Relaxed structures from a DFT study of the aqueous cleavage of the Si-F bond of Si(OSiH3)(OH)2-F (a cluster model of fluorinated SiO2) by OH⁻; 3 further explicit waters

They can include metastable forms and fragments. Learned potentials proposed many of the starting structures.

The reactants' complex (1 F, 12 H, 7 O and 2 Si atoms, charge -1, singlet), relaxed in B3LYP-D4 in a continuum of water:
22
pbc="F F F"
O 0.776 -0.127 -1.666
Si 0.829 -1.368 -0.698
O 1.536 -1.125 0.763
O -0.651 -2.049 -0.46
Si -1.686 -2.539 0.717
F 1.703 -2.593 -1.325
O 1.341 1.447 1.563
O -1.465 1.253 -1.467
O 2.084 2.076 -1.034
O -1.405 1.621 1.239
H 3.026 1.946 -1.218
H 1.487 -0.198 1.124
H -1.966 -1.428 1.661
H -1.114 -3.68 1.474
H -2.949 -2.96 0.069
H 1.67 1.805 0.705
H -0.61 0.736 -1.593
H -1.327 2.094 -1.928
H 0.36 1.554 1.51
H 1.638 1.219 -1.317
H -1.475 1.492 0.257
H -1.802 0.823 1.623

The products' complex (1 F, 12 H, 7 O and 2 Si atoms, charge -1, singlet), relaxed in B3LYP-D4 in a continuum of water:
22
pbc="F F F"
O -0.829 -0.051 1.615
Si 0.273 -0.803 0.674
O -0.379 -1.326 -0.73
O 0.761 -2.113 1.508
Si 1.749 -3.421 1.594
F -1.025 2.614 -1.457
O 1.589 0.131 0.412
O -2.065 0.322 -1.985
O -1.257 2.538 1.103
O 1.449 1.912 -1.574
H -1.012 0.915 1.445
H -1.025 -0.729 -1.201
H 1.368 -4.417 0.562
H 3.16 -3.014 1.382
H 1.602 -4.021 2.94
H 1.559 0.784 -0.342
H -2.943 0.3 -1.577
H -1.705 1.238 -1.792
H -1.199 2.612 0.104
H -2.153 2.825 1.332
H 1.592 1.499 -2.438
H 0.489 2.205 -1.575

An intermediate (1 F, 12 H, 7 O and 2 Si atoms, charge -1, singlet), relaxed in B3LYP-D4 in a continuum of water:
22
pbc="F F F"
O 0.988 0.221 -2.512
Si 0.763 0.225 -0.848
O 0.418 1.669 -0.035
O -0.962 -0.11 -1.059
Si -1.928 -0.326 -2.357
F 2.431 0.54 -0.581
O 0.961 -1.204 0.04
O 1.921 -1.091 2.589
O 0.189 1.104 2.743
O -2.084 -0.201 1.534
H 1.903 0.385 -2.78
H -0.523 1.891 -0.089
H -3.306 -0.572 -1.855
H -1.525 -1.497 -3.179
H -1.97 0.87 -3.24
H 1.659 -1.167 1.636
H 0.823 0.357 2.831
H 2.858 -0.845 2.574
H -1.758 -0.191 0.608
H 0.361 1.434 1.835
H 0.139 -1.711 0.103
H -1.358 0.219 2.042

An intermediate (1 F, 12 H, 7 O and 2 Si atoms, charge -1, singlet), relaxed in B3LYP-D4 in a continuum of water:
22
pbc="F F F"
O -2.252 0.588 -1.095
Si -1.114 0.617 0.127
O 0.242 1.531 -0.003
O -1.223 -0.463 1.387
Si -1.812 -0.403 2.92
F -1.952 1.839 0.981
O -0.328 -0.849 -0.849
O 2.426 0.612 -1.1
O 2.001 -1.552 0.2
O 0.88 0.001 -3.045
H -2.933 1.268 -0.992
H 2.323 -0.687 -0.245
H -1.138 0.646 3.723
H -3.276 -0.156 2.93
H -1.547 -1.724 3.541
H 0.015 -0.595 -1.76
H 0.474 -1.231 -0.379
H 3.2 1.191 -1.094
H 2.046 -1.389 1.154
H 1.093 1.181 -0.429
H 1.614 0.285 -2.39
H 1.263 -0.708 -3.583
